Relaxed structures: P63/mcm Y5Si3(10-10) on I4/mmm Ba2HfS4(110)

3 cells of Y5Si3(10-10) on 3 of Ba2HfS4(110), with [1-210] along [1-1-1]; the film is strained by +2.1% and −0.3% in the plane and −0.4% along its normal. The learned potential PET-MAD placed the film on the substrate, for up to three pairs of terminations. DFT then relaxed up to 6 Å on each side of the interface, with the rest of the substrate held and the rest of the film rigid, and the same atoms of each slab alone.

The interface (42 Ba, 21 Hf, 84 S, 36 Si and 60 Y atoms), relaxed in r2SCAN+rVV10:
243
Lattice="3.4805 7.8686 0 -17.4023 7.8686 0 0 0 51.2" pbc="T T F"
S -12.56 7.871 6.698
S -5.6 7.871 6.698
S 1.361 7.871 6.698
S 0.206 2.449 8.24
S -10.229 5.415 8.223
S -3.268 5.415 8.223
Hf -10.704 7.863 8.159
Hf -3.743 7.863 8.159
Hf 3.218 7.863 8.159
S -10.235 10.317 8.24
S -3.274 10.317 8.24
S -13.71 13.283 8.223
Ba -3.362 2.325 8.429
Ba -6.842 5.538 8.431
Ba 0.119 5.538 8.431
Ba -13.804 10.194 8.429
Ba -6.843 10.194 8.429
Ba -10.322 13.407 8.431
S -15.487 7.867 9.75
S -8.526 7.867 9.75
S -1.565 7.867 9.75
S -11.993 7.857 10.145
S -5.032 7.857 10.145
S 1.929 7.857 10.145
Ba 0.073 2.216 11.728
S -3.457 2.57 11.71
S -6.946 5.291 11.717
S 0.015 5.291 11.717
Ba -10.362 5.645 11.733
Ba -3.401 5.645 11.733
Hf -13.969 7.864 11.652
Hf -7.008 7.864 11.652
Hf -0.047 7.864 11.652
Ba -10.368 10.085 11.728
Ba -3.407 10.085 11.728
S -13.899 10.439 11.71
S -6.938 10.439 11.71
S -10.427 13.16 11.717
Ba -13.842 13.513 11.733
S -15.662 7.869 13.428
S -12.182 7.869 13.428
S -8.701 7.869 13.428
S -5.221 7.869 13.428
S -1.74 7.869 13.428
S 1.74 7.869 13.428
Hf 0 0 15.168
Ba -3.481 2.238 15.168
S 0 2.556 15.168
S -10.441 5.312 15.168
S -3.481 5.312 15.168
Ba -6.961 5.631 15.168
Ba 0 5.631 15.168
Hf -10.441 7.869 15.168
Hf -3.481 7.869 15.168
Ba -13.922 10.107 15.168
Ba -6.961 10.106 15.168
S -10.441 10.425 15.168
S -3.48 10.425 15.168
S -13.922 13.181 15.168
Ba -10.441 13.499 15.168
S -15.662 7.869 16.908
S -12.182 7.869 16.908
S -8.701 7.869 16.908
S -5.221 7.869 16.908
S -1.74 7.869 16.908
S 1.74 7.869 16.908
Ba 0 2.238 18.648
S -3.481 2.556 18.648
S -6.961 5.312 18.648
S 0 5.312 18.648
Ba -10.441 5.631 18.648
Ba -3.481 5.631 18.648
Hf -13.922 7.869 18.648
Hf -6.961 7.869 18.648
Hf 0 7.869 18.648
Ba -10.441 10.106 18.648
Ba -3.48 10.107 18.648
S -13.922 10.425 18.648
S -6.961 10.425 18.648
S -10.441 13.181 18.648
Ba -13.922 13.499 18.648
S -15.662 7.869 20.389
S -12.182 7.869 20.389
S -8.701 7.869 20.389
S -5.221 7.869 20.389
S -1.74 7.869 20.389
S 1.74 7.869 20.389
Hf 0 0 22.129
Ba -3.481 2.238 22.129
S 0 2.556 22.129
S -10.441 5.312 22.129
S -3.481 5.312 22.129
Ba -6.961 5.631 22.129
Ba 0 5.631 22.129
Hf -10.441 7.869 22.129
Hf -3.481 7.869 22.129
Ba -13.922 10.107 22.129
Ba -6.961 10.106 22.129
S -10.441 10.425 22.129
S -3.48 10.425 22.129
S -13.922 13.181 22.129
Ba -10.441 13.499 22.129
S -15.662 7.869 23.869
S -12.182 7.869 23.869
S -8.701 7.869 23.869
S -5.221 7.869 23.869
S -1.74 7.869 23.869
S 1.74 7.869 23.869
Ba -10.406 10.092 25.384
Ba -13.874 13.514 25.353
Ba -0.089 2.092 25.455
S -0.15 5.166 25.463
Ba -3.527 5.617 25.484
Ba -10.403 5.777 25.481
Ba -3.45 10.037 25.541
Hf -0.035 7.752 25.593
Hf -13.899 7.907 25.609
Hf -6.954 7.953 25.638
S -14.014 10.46 25.553
S -6.891 10.526 25.582
S -3.452 2.446 25.748
S -7.008 5.352 25.653
S -10.288 13.193 25.682
S 1.752 7.399 27.288
S -15.714 7.764 27.324
S -1.811 7.68 27.416
S -8.782 8.14 27.402
S -12.048 8.172 27.447
S -5.207 7.937 27.475
Ba -0.365 5.212 28.626
Ba -14.292 10.164 28.63
Ba -6.813 5.676 28.725
Ba -6.741 10.415 28.773
Ba -10.365 13.671 28.768
Ba -3.54 1.824 28.872
S -3.633 5.106 28.999
S -3.393 10.386 29.027
Hf -13.985 15.29 29.067
S -0.247 2.091 29.294
Hf -3.47 7.73 29.272
Hf -10.319 8.257 29.433
S -13.306 12.901 29.39
S -10.323 5.715 29.586
S -9.942 10.786 30.035
S 1.433 6.835 30.541
S -7.827 8.189 30.526
S -12.64 8.375 30.621
Y -3.316 4.481 31.649
Y -3.198 10.77 31.697
Y -1.062 1.12 31.837
Y -12.104 5.86 31.799
Y -14.96 8.581 31.843
Y -8.699 6.095 31.908
Y -14.153 13.2 32.091
Y -11.802 10.672 32.23
Y -5.857 8.336 32.38
Y -8.632 10.109 32.434
Y -0.045 5.867 32.512
Y -2.722 7.671 32.616
Si -0.407 9.536 32.556
Si -5.759 5.462 32.739
Si 0.845 3.054 32.932
Si -6.112 11.433 32.864
Si -11.382 13.761 32.868
Si -10.608 8.025 33.152
Si -14.072 10.479 34.146
Si -9.839 12.325 34.174
Si 2.069 7.069 34.313
Si -8.386 7.805 34.322
Si -2.258 5.299 34.374
Si -3.914 9.606 34.375
Y -1.739 2.39 34.796
Y -4.779 3.375 34.798
Y -13.265 7.531 34.816
Y -7.609 4.768 34.911
Y -10.622 5.732 34.865
Y -16.361 8.597 34.861
Y 1.143 4.463 35.45
Y -4.686 6.934 35.418
Y -0.899 7.703 35.405
Y -12.622 12.825 35.386
Y -10.519 9.692 35.49
Y -6.776 10.12 35.464
Si -3.62 1.916 37.22
Si 0.049 2.301 37.22
Si -9.421 4.539 37.22
Y -2.343 4.777 37.221
Si -5.751 4.924 37.22
Si -15.221 7.162 37.22
Y 2.258 7.306 37.219
Y -8.144 7.4 37.221
Si -11.552 7.547 37.22
Y -3.543 9.929 37.219
Y -13.945 10.023 37.221
Y -9.344 12.552 37.219
Y 0.985 4.429 38.996
Y -4.816 7.052 38.996
Y -1.068 7.653 38.998
Y -10.617 9.675 38.996
Y -6.869 10.276 38.998
Y -12.67 12.899 38.998
Y -1.785 2.105 39.636
Y -4.685 3.419 39.641
Y -7.586 4.728 39.636
Y -10.486 6.042 39.641
Y -13.387 7.351 39.636
Y -16.287 8.665 39.641
Si -2.179 5.14 40.06
Si 2.086 6.944 40.059
Si -7.979 7.763 40.06
Si -3.715 9.567 40.059
Si -13.78 10.386 40.06
Si -9.515 12.19 40.059
Si -0.424 9.101 41.747
Si -6.225 11.723 41.747
Si -12.025 14.346 41.747
Si 0.338 2.977 41.752
Si -5.463 5.6 41.752
Si -11.264 8.223 41.752
Y -0.048 6.036 42.015
Y -2.944 7.353 41.988
Y -5.848 8.659 42.015
Y -8.745 9.976 41.988
Y -11.649 11.282 42.015
Y -14.546 12.599 41.988
Y -0.77 0.48 42.676
Y -6.571 3.103 42.676
Y -2.8 3.727 42.677
Y -12.371 5.726 42.676
Y -8.6 6.35 42.677
Y -14.401 8.973 42.677
Si -1.946 5.725 44.333
Si 1.844 6.356 44.329
Si -7.747 8.348 44.333
Si -3.956 8.979 44.329
Si -13.547 10.971 44.333
Si -9.757 11.602 44.329
Y 0.74 3.784 44.53
Y -5.06 6.407 44.53
Y -0.815 8.287 44.529
Y -10.861 9.03 44.53
Y -6.616 10.91 44.529
Y -12.417 13.533 44.529

The strained slab of P63/mcm Y5Si3(10-10) alone (36 Si and 60 Y atoms), relaxed in r2SCAN+rVV10:
96
Lattice="3.4805 7.8686 0 -17.4023 7.8686 0 0 0 25.92" pbc="T T F"
Y -2.77 3.753 6.616
Y -8.571 6.375 6.616
Y 2.674 8.229 6.616
Y -14.371 8.998 6.616
Y -3.126 10.851 6.616
Y -8.927 13.474 6.616
Y -2.943 7.302 7.138
Y -8.744 9.925 7.138
Y -14.545 12.548 7.138
Y -0.045 5.986 7.153
Y -5.846 8.609 7.153
Y -11.646 11.231 7.153
Si 0.322 2.882 7.377
Si -5.479 5.505 7.377
Si -11.28 8.128 7.377
Si -0.407 9.094 7.377
Si -6.207 11.717 7.377
Si -12.008 14.34 7.377
Si -2.171 5.119 9.138
Si 2.08 6.86 9.137
Si -7.972 7.742 9.138
Si -3.721 9.483 9.137
Si -13.772 10.365 9.138
Si -9.522 12.105 9.137
Y -1.784 2.056 9.531
Y -4.686 3.365 9.527
Y -7.585 4.679 9.531
Y -10.486 5.988 9.527
Y -13.386 7.302 9.531
Y -16.287 8.611 9.527
Y 0.979 4.359 10.159
Y -4.822 6.982 10.159
Y -1.064 7.618 10.159
Y -10.623 9.604 10.159
Y -6.865 10.241 10.159
Y -12.666 12.864 10.159
Si -3.62 1.863 11.967
Si 0.049 2.248 11.968
Si -9.421 4.486 11.967
Y -2.343 4.724 11.968
Si -5.752 4.871 11.968
Si -15.222 7.109 11.967
Y -8.144 7.347 11.968
Y 2.258 7.253 11.966
Si -11.552 7.494 11.968
Y -3.543 9.876 11.966
Y -13.945 9.97 11.968
Y -9.344 12.499 11.966
Y 0.985 4.376 13.744
Y -4.816 6.999 13.744
Y -1.068 7.6 13.745
Y -10.617 9.622 13.744
Y -6.869 10.223 13.745
Y -12.67 12.846 13.745
Y -1.785 2.052 14.383
Y -4.685 3.366 14.388
Y -7.586 4.675 14.383
Y -10.486 5.989 14.388
Y -13.387 7.298 14.383
Y -16.287 8.612 14.388
Si -2.179 5.087 14.808
Si 2.086 6.891 14.806
Si -7.98 7.71 14.808
Si -3.715 9.514 14.806
Si -13.78 10.333 14.808
Si -9.515 12.137 14.806
Si 0.338 2.924 16.499
Si -5.463 5.547 16.499
Si -11.264 8.17 16.499
Si -0.424 9.048 16.494
Si -6.225 11.671 16.494
Si -12.026 14.293 16.494
Y -2.944 7.301 16.735
Y -8.745 9.924 16.735
Y -14.546 12.546 16.735
Y -0.048 5.984 16.763
Y -5.848 8.606 16.763
Y -11.649 11.229 16.763
Y -0.77 0.427 17.423
Y -6.571 3.05 17.423
Y -2.8 3.674 17.424
Y -12.371 5.673 17.423
Y -8.6 6.297 17.424
Y -14.401 8.92 17.424
Si -1.946 5.672 19.081
Si 1.844 6.303 19.077
Si -7.747 8.295 19.081
Si -3.956 8.926 19.077
Si -13.548 10.918 19.081
Si -9.757 11.549 19.077
Y 0.74 3.731 19.278
Y -5.06 6.354 19.278
Y -0.816 8.234 19.276
Y -10.861 8.977 19.278
Y -6.616 10.857 19.276
Y -12.417 13.48 19.276

The interface (42 Ba, 21 Hf, 84 S, 36 Si and 60 Y atoms), relaxed in r2SCAN+rVV10:
243
Lattice="3.4805 7.8686 0 -17.4023 7.8686 0 0 0 51.2" pbc="T T F"
S -12.56 7.871 6.828
S -5.6 7.871 6.828
S 1.361 7.871 6.828
Hf -10.704 7.863 8.29
Hf -3.743 7.863 8.29
Hf 3.218 7.863 8.29
S 0.206 2.449 8.37
S -10.229 5.415 8.354
S -3.268 5.415 8.354
S -10.235 10.317 8.37
S -3.274 10.317 8.37
S -13.71 13.283 8.354
Ba -3.362 2.325 8.559
Ba -6.842 5.538 8.561
Ba 0.119 5.538 8.561
Ba -13.804 10.194 8.559
Ba -6.843 10.194 8.559
Ba -10.322 13.407 8.561
S -15.487 7.867 9.88
S -8.526 7.867 9.88
S -1.565 7.867 9.88
S -11.993 7.857 10.275
S -5.032 7.857 10.275
S 1.929 7.857 10.275
S -3.457 2.57 11.84
S -6.946 5.291 11.847
S 0.015 5.291 11.847
Hf -13.969 7.864 11.782
Hf -7.008 7.864 11.782
Hf -0.047 7.864 11.782
S -13.899 10.439 11.84
S -6.938 10.439 11.84
S -10.427 13.16 11.847
Ba 0.073 2.216 11.858
Ba -10.362 5.645 11.863
Ba -3.401 5.645 11.863
Ba -10.368 10.085 11.858
Ba -3.407 10.085 11.858
Ba -13.842 13.513 11.863
S -15.662 7.869 13.558
S -12.182 7.869 13.558
S -8.701 7.869 13.558
S -5.221 7.869 13.558
S -1.74 7.869 13.558
S 1.74 7.869 13.558
Hf 0 0 15.298
Ba -3.481 2.238 15.298
S 0 2.556 15.298
S -10.441 5.312 15.298
S -3.481 5.312 15.298
Ba -6.961 5.631 15.298
Ba 0 5.631 15.298
Hf -10.441 7.869 15.298
Hf -3.481 7.869 15.298
Ba -13.922 10.107 15.298
Ba -6.961 10.106 15.298
S -10.441 10.425 15.298
S -3.48 10.425 15.298
S -13.922 13.181 15.298
Ba -10.441 13.499 15.298
S -15.662 7.869 17.038
S -12.182 7.869 17.038
S -8.701 7.869 17.038
S -5.221 7.869 17.038
S -1.74 7.869 17.038
S 1.74 7.869 17.038
Ba 0 2.238 18.778
S -3.481 2.556 18.778
S -6.961 5.312 18.778
S 0 5.312 18.778
Ba -10.441 5.631 18.778
Ba -3.481 5.631 18.778
Hf -13.922 7.869 18.778
Hf -6.961 7.869 18.778
Hf 0 7.869 18.778
Ba -10.441 10.106 18.778
Ba -3.48 10.107 18.778
S -13.922 10.425 18.778
S -6.961 10.425 18.778
S -10.441 13.181 18.778
Ba -13.922 13.499 18.778
S -15.662 7.869 20.519
S -12.182 7.869 20.519
S -8.701 7.869 20.519
S -5.221 7.869 20.519
S -1.74 7.869 20.519
S 1.74 7.869 20.519
Hf 0 0 22.259
Ba -3.481 2.238 22.259
S 0 2.556 22.259
S -10.441 5.312 22.259
S -3.481 5.312 22.259
Ba -6.961 5.631 22.259
Ba 0 5.631 22.259
Hf -10.441 7.869 22.259
Hf -3.481 7.869 22.259
Ba -13.922 10.107 22.259
Ba -6.961 10.106 22.259
S -10.441 10.425 22.259
S -3.48 10.425 22.259
S -13.922 13.181 22.259
Ba -10.441 13.499 22.259
S -15.662 7.869 23.999
S -12.182 7.869 23.999
S -8.701 7.869 23.999
S -5.221 7.869 23.999
S -1.74 7.869 23.999
S 1.74 7.869 23.999
S -3.391 2.632 25.538
Ba -3.467 10.175 25.495
Ba -10.387 5.63 25.633
Ba -3.439 5.749 25.552
Ba -10.44 10 25.586
S -10.629 13.095 25.598
Ba -0.066 2.159 25.72
S -0.069 5.292 25.737
S -6.811 5.364 25.66
Hf -6.984 7.917 25.683
S -7.118 10.472 25.654
Ba -14.038 13.509 25.67
Hf -13.955 7.764 25.798
Hf 0.059 7.87 25.762
S -13.821 10.325 25.844
S -8.73 7.745 27.432
S -1.709 8.091 27.444
S -5.214 8.182 27.428
S 1.705 7.81 27.591
S -15.774 7.847 27.69
S -12.308 7.321 27.791
Ba -3.714 2.727 28.551
S -3.3 10.827 28.662
Ba -10.996 13.006 28.68
Ba -6.638 5.869 28.845
Ba -13.802 9.929 28.928
S -9.779 4.946 29.048
Ba -0.23 5.735 28.993
S -10.487 9.994 29.029
Ba -7.201 9.988 28.95
S -3.456 5.872 29.074
Hf -3.488 8.483 29.069
S -14.167 13.018 29.235
S -0.718 2.483 29.277
Hf -10.295 7.354 29.332
Hf -0.072 0.074 29.644
S -4.738 9.033 31.217
S 1.587 7.172 31.338
Y -8.629 4.579 31.547
Si -8.305 7.524 31.51
S -10.136 12.617 31.574
Y -2.203 2.026 31.702
Y -3.496 6.441 31.689
Y -10.045 9.905 31.69
Y -15.275 12.255 31.69
Si -16.329 9.353 31.84
Y -14.091 7.368 31.88
Si -5.116 4.155 31.955
Si -10.644 7.002 31.973
Si -1.198 4.654 32.093
Si -12.987 9.996 32.158
Y -2.679 9.828 33.273
Y -6.428 9.339 33.379
Y -0.293 6.821 33.473
Y -14.031 15.325 33.515
Y -12 12.116 33.587
Y -8.259 12.662 33.555
Y -6.163 5.606 34.148
Y -0.176 3.217 34.243
Y -3.221 4.291 34.269
Y -8.999 7.108 34.346
Y -14.774 9.736 34.349
Y -11.863 8.485 34.358
Si -8.693 3.934 34.455
Si -2.659 1.38 34.584
Si -3.56 7.401 34.585
Si -9.352 10.194 34.617
Si -15.095 12.826 34.57
Si -14.351 6.705 34.672
Si -6.799 7.942 36.143
Si -5.368 3.536 36.18
Si -1.042 5.38 36.198
Si -11.122 6.185 36.211
Si -16.934 8.825 36.212
Si -12.642 10.649 36.243
Y 1.475 7.085 36.627
Y -1.428 8.394 36.63
Y -4.326 9.708 36.627
Y -7.229 11.017 36.63
Y -10.127 12.331 36.627
Y -13.03 13.64 36.63
Y -2.138 2.848 37.269
Y -7.938 5.471 37.269
Y -4.193 6.074 37.272
Y -13.739 8.094 37.269
Y -9.993 8.697 37.272
Y -15.794 11.32 37.272
Y -5.465 3.197 39.048
Y -0.864 5.726 39.047
Y -11.266 5.82 39.048
Si -3.261 8.205 39.048
Y -6.665 8.349 39.047
Y -17.066 8.443 39.048
Si 0.408 8.59 39.048
Si -9.062 10.828 39.048
Y -12.465 10.972 39.047
Si -5.393 11.213 39.048
Si -14.863 13.451 39.048
Si -11.193 13.835 39.048
Y -2.141 2.837 40.818
Y -7.942 5.46 40.818
Y -4.187 6.086 40.819
Y -13.743 8.083 40.818
Y -9.987 8.709 40.819
Y -15.788 11.332 40.819
Y 1.476 7.084 41.459
Y -1.424 8.395 41.456
Y -4.325 9.707 41.459
Y -7.225 11.018 41.456
Y -10.126 12.33 41.459
Y -13.026 13.64 41.456
Si -5.289 3.59 41.9
Si -1.039 5.334 41.901
Si -11.09 6.212 41.9
Si -6.84 7.957 41.901
Si -16.891 8.835 41.9
Si -12.64 10.58 41.901
Si -2.788 1.381 43.564
Si -8.588 4.004 43.564
Si -14.389 6.627 43.564
Si -3.543 7.533 43.56
Si -9.344 10.156 43.56
Si -15.144 12.779 43.56
Y -0.265 3.145 43.832
Y -3.163 4.462 43.828
Y -6.066 5.768 43.832
Y -8.964 7.085 43.828
Y -11.867 8.391 43.832
Y -14.764 9.708 43.828
Y -0.423 6.73 44.373
Y -6.224 9.353 44.373
Y -2.421 10.058 44.369
Y -12.025 11.976 44.373
Y -8.222 12.681 44.369
Y -14.023 15.304 44.369

The strained slab of P63/mcm Y5Si3(10-10) alone (36 Si and 60 Y atoms), relaxed in r2SCAN+rVV10:
96
Lattice="3.4805 7.8686 0 -17.4023 7.8686 0 0 0 25.92" pbc="T T F"
Y -2.535 2.206 6.624
Y -8.229 4.575 6.65
Y -3.467 6.527 6.555
Y -14.508 7.61 6.556
Y -9.746 9.563 6.648
Y -15.438 11.932 6.623
Si 0.672 1.581 6.894
Si -5.006 4.176 6.86
Si -1.241 4.688 6.893
Si -10.192 6.778 6.885
Si -7.779 7.36 6.884
Si -12.966 9.961 6.859
Y -6.359 9.358 8.425
Y -8.135 12.651 8.425
Y -0.405 6.737 8.532
Y -2.462 9.998 8.484
Y -12.029 12.008 8.483
Y -14.088 15.271 8.533
Y -6.084 5.787 9.067
Y -11.888 8.352 9.067
Y -0.284 3.136 9.213
Y -3.195 4.417 9.239
Y -14.776 9.72 9.24
Si -2.815 1.385 9.439
Si -14.398 6.666 9.374
Si -3.574 7.471 9.374
Si -15.156 12.753 9.44
Si -8.6 3.944 9.451
Y -8.986 7.069 9.457
Si -9.372 10.194 9.45
Si -5.37 3.574 11.123
Si -1.05 5.347 11.143
Si -11.199 6.18 11.124
Si -6.772 7.958 11.123
Si -16.921 8.792 11.145
Si -12.6 10.565 11.123
Y 1.456 7.07 11.549
Y -4.345 9.693 11.549
Y -10.145 12.316 11.549
Y -1.447 8.379 11.551
Y -7.248 11.002 11.551
Y -13.048 13.625 11.551
Y -2.156 2.833 12.191
Y -7.957 5.456 12.191
Y -4.212 6.059 12.193
Y -13.758 8.079 12.191
Y -10.012 8.682 12.193
Y -15.813 11.305 12.193
Y -5.484 3.182 13.97
Y -0.883 5.711 13.969
Y -11.284 5.805 13.97
Si -3.28 8.19 13.97
Y -6.683 8.334 13.969
Y -17.085 8.428 13.97
Si 0.389 8.574 13.97
Si -9.081 10.812 13.97
Y -12.484 10.957 13.969
Si -5.411 11.197 13.97
Si -14.881 13.435 13.97
Si -11.212 13.82 13.97
Y -2.16 2.822 15.74
Y -7.961 5.445 15.74
Y -4.205 6.071 15.741
Y -13.762 8.068 15.74
Y -10.006 8.694 15.741
Y -15.807 11.316 15.741
Y 1.457 7.069 16.381
Y -1.443 8.38 16.377
Y -4.344 9.692 16.381
Y -7.244 11.002 16.377
Y -10.145 12.315 16.381
Y -13.044 13.625 16.377
Si -5.308 3.574 16.822
Si -1.058 5.319 16.823
Si -11.109 6.197 16.822
Si -6.858 7.942 16.823
Si -16.91 8.82 16.822
Si -12.659 10.565 16.823
Si -2.806 1.366 18.486
Si -8.607 3.989 18.486
Si -14.408 6.611 18.486
Si -3.562 7.518 18.482
Si -9.362 10.141 18.482
Si -15.163 12.764 18.482
Y -3.182 4.447 18.75
Y -8.982 7.07 18.75
Y -14.783 9.693 18.75
Y -0.284 3.13 18.754
Y -6.085 5.753 18.754
Y -11.886 8.376 18.754
Y -0.442 6.715 19.295
Y -6.243 9.337 19.295
Y -2.44 10.043 19.291
Y -12.043 11.96 19.295
Y -8.241 12.665 19.291
Y -14.042 15.288 19.291

The interface (42 Ba, 21 Hf, 84 S, 36 Si and 60 Y atoms), relaxed in r2SCAN+rVV10:
243
Lattice="3.4805 7.8686 0 -17.4023 7.8686 0 0 0 51.2" pbc="T T F"
S -12.56 7.871 6.674
S -5.6 7.871 6.674
S 1.361 7.871 6.674
Hf -10.704 7.863 8.135
Hf -3.743 7.863 8.135
Hf 3.218 7.863 8.135
S 0.206 2.449 8.216
S -10.229 5.415 8.199
S -3.268 5.415 8.199
S -10.235 10.317 8.216
S -3.274 10.317 8.216
S -13.71 13.283 8.199
Ba -3.362 2.325 8.405
Ba -6.842 5.538 8.407
Ba 0.119 5.538 8.407
Ba -13.804 10.194 8.405
Ba -6.843 10.194 8.405
Ba -10.322 13.407 8.407
S -15.487 7.867 9.726
S -8.526 7.867 9.726
S -1.565 7.867 9.726
S -11.993 7.857 10.121
S -5.032 7.857 10.121
S 1.929 7.857 10.121
Hf -13.969 7.864 11.627
Hf -7.008 7.864 11.627
Hf -0.047 7.864 11.627
Ba 0.073 2.216 11.703
S -3.457 2.57 11.685
S -6.946 5.291 11.693
S 0.015 5.291 11.693
Ba -10.362 5.645 11.708
Ba -3.401 5.645 11.708
Ba -10.368 10.085 11.703
Ba -3.407 10.085 11.703
S -13.899 10.439 11.685
S -6.938 10.439 11.685
S -10.427 13.16 11.693
Ba -13.842 13.513 11.708
S -15.662 7.869 13.403
S -12.182 7.869 13.403
S -8.701 7.869 13.403
S -5.221 7.869 13.403
S -1.74 7.869 13.403
S 1.74 7.869 13.403
Hf 0 0 15.144
Ba -3.481 2.238 15.144
S 0 2.556 15.144
S -10.441 5.312 15.144
S -3.481 5.312 15.144
Ba -6.961 5.631 15.144
Ba 0 5.631 15.144
Hf -10.441 7.869 15.144
Hf -3.481 7.869 15.144
Ba -13.922 10.107 15.144
Ba -6.961 10.106 15.144
S -10.441 10.425 15.144
S -3.48 10.425 15.144
S -13.922 13.181 15.144
Ba -10.441 13.499 15.144
S -15.662 7.869 16.884
S -12.182 7.869 16.884
S -8.701 7.869 16.884
S -5.221 7.869 16.884
S -1.74 7.869 16.884
S 1.74 7.869 16.884
Ba 0 2.238 18.624
S -3.481 2.556 18.624
S -6.961 5.312 18.624
S 0 5.312 18.624
Ba -10.441 5.631 18.624
Ba -3.481 5.631 18.624
Hf -13.922 7.869 18.624
Hf -6.961 7.869 18.624
Hf 0 7.869 18.624
Ba -10.441 10.106 18.624
Ba -3.48 10.107 18.624
S -13.922 10.425 18.624
S -6.961 10.425 18.624
S -10.441 13.181 18.624
Ba -13.922 13.499 18.624
S -15.662 7.869 20.364
S -12.182 7.869 20.364
S -8.701 7.869 20.364
S -5.221 7.869 20.364
S -1.74 7.869 20.364
S 1.74 7.869 20.364
Hf 0 0 22.104
Ba -3.481 2.238 22.104
S 0 2.556 22.104
S -10.441 5.312 22.104
S -3.481 5.312 22.104
Ba -6.961 5.631 22.104
Ba 0 5.631 22.104
Hf -10.441 7.869 22.104
Hf -3.481 7.869 22.104
Ba -13.922 10.107 22.104
Ba -6.961 10.106 22.104
S -10.441 10.425 22.104
S -3.48 10.425 22.104
S -13.922 13.181 22.104
Ba -10.441 13.499 22.104
S -15.662 7.869 23.845
S -12.182 7.869 23.845
S -8.701 7.869 23.845
S -5.221 7.869 23.845
S -1.74 7.869 23.845
S 1.74 7.869 23.845
Ba -10.377 5.747 25.334
Ba -10.483 10.058 25.334
S -6.766 10.58 25.285
Ba -0.025 2.09 25.426
S -0.099 5.212 25.434
Ba -3.491 5.719 25.381
Ba -3.376 10.175 25.387
Ba -13.962 13.429 25.402
S -10.22 13.07 25.486
Hf -13.93 7.706 25.606
Hf 0.003 7.81 25.635
Hf -6.901 8.041 25.59
S -3.412 2.528 25.696
S -7.056 5.506 25.667
S -14.13 10.306 25.655
S -12.01 7.907 27.231
S 1.855 7.592 27.297
S -4.983 8.066 27.29
S -1.663 7.687 27.545
S -8.513 8.659 27.514
S -15.603 7.137 27.612
S -6.511 3.01 28.434
Ba -6.429 10.828 28.384
Ba -0.087 5.146 28.563
Ba -14.137 9.667 28.747
Ba -6.752 6.075 28.809
Ba -3.289 2.086 28.888
Ba -9.765 13.271 28.855
S -9.952 5.876 29.15
Hf -10.36 8.294 29.069
Hf -3.32 8.596 29.246
Hf -14.019 15.155 29.347
S 0.162 1.901 29.387
S -11.267 10.667 29.465
S -14.593 12.627 29.468
S -3.601 6.113 30.227
S 0.812 7.387 30.537
S -5.371 9.302 30.57
S -12.236 7.685 30.825
Si -1.246 3.714 31.712
Si -2.013 9.401 31.659
Si -8.054 11.797 31.678
Y -13.01 11.97 31.658
Si -13.109 14.777 31.809
Si -6.996 5.971 31.913
Y -1.517 6.559 31.973
Si -13.435 9.186 31.968
Y -10.456 10.151 32.041
Y -9.963 6.427 32.111
Y -7.513 8.958 32.134
Y 1.47 5.293 32.158
Y -16.265 9.658 32.215
Y -4.343 4.21 32.422
Y -4.559 7.611 32.421
Y -4.544 11.2 32.5
Y -2.364 1.082 32.701
Y -13.751 6.242 32.717
Si -14.931 11.476 34.363
Y -1.037 3.864 34.481
Si -3.287 6.162 34.515
Si 0.249 6.714 34.474
Si -9.312 8.751 34.459
Y -2.112 9.122 34.48
Si -5.623 9.275 34.532
Y -7.952 11.67 34.453
Si -11.351 11.937 34.46
Y -13.666 14.338 34.51
Y -6.954 6.319 34.586
Y -12.598 9.104 34.593
Y -4.341 4.096 36.238
Y -10.219 6.719 36.216
Y -15.949 9.396 36.198
Y 1.203 8.767 36.285
Y -4.629 11.352 36.279
Y -10.434 13.965 36.301
Y 1.31 5.123 36.906
Y -1.591 6.432 36.901
Y -4.491 7.746 36.906
Y -7.392 9.055 36.901
Y -10.291 10.369 36.906
Y -13.193 11.678 36.901
Si -1.202 3.389 37.35
Si -7.003 6.011 37.35
Si -12.804 8.634 37.35
Si -1.98 9.481 37.35
Si -7.781 12.104 37.35
Si -13.581 14.727 37.35
Si -3.719 5.547 38.899
Si 0.538 7.323 38.899
Si -9.519 8.17 38.899
Si -5.263 9.946 38.899
Si -15.32 10.793 38.899
Si -11.063 12.569 38.899
Y -0.43 1.189 39.344
Y -3.333 2.498 39.347
Y -6.23 3.812 39.344
Y -9.134 5.121 39.347
Y -12.031 6.435 39.344
Y -14.934 7.744 39.347
Y -0.562 4.827 39.979
Y -6.363 7.45 39.979
Y -2.62 8.041 39.982
Y -12.164 10.073 39.979
Y -8.421 10.664 39.982
Y -14.222 13.287 39.982
Y -3.886 5.173 41.735
Y 0.705 7.692 41.734
Y -9.687 7.795 41.735
Y -5.096 10.315 41.734
Y -15.487 10.418 41.735
Y -10.897 12.937 41.734
Si -1.476 2.752 41.767
Si -7.277 5.375 41.767
Si -13.078 7.997 41.767
Si -1.711 10.115 41.767
Si -7.512 12.738 41.767
Si -13.312 15.36 41.767
Y -0.549 4.87 43.7
Y -6.35 7.493 43.7
Y -2.638 7.995 43.704
Y -12.151 10.116 43.7
Y -8.438 10.618 43.704
Y -14.239 13.241 43.704
Y -0.431 1.19 44.094
Y -3.333 2.493 44.098
Y -6.231 3.813 44.094
Y -9.134 5.116 44.098
Y -12.032 6.435 44.094
Y -14.935 7.739 44.098
Si -3.775 5.384 44.525
Si 0.592 7.474 44.522
Si -9.576 8.007 44.525
Si -5.209 10.097 44.522
Si -15.377 10.63 44.525
Si -11.01 12.719 44.522
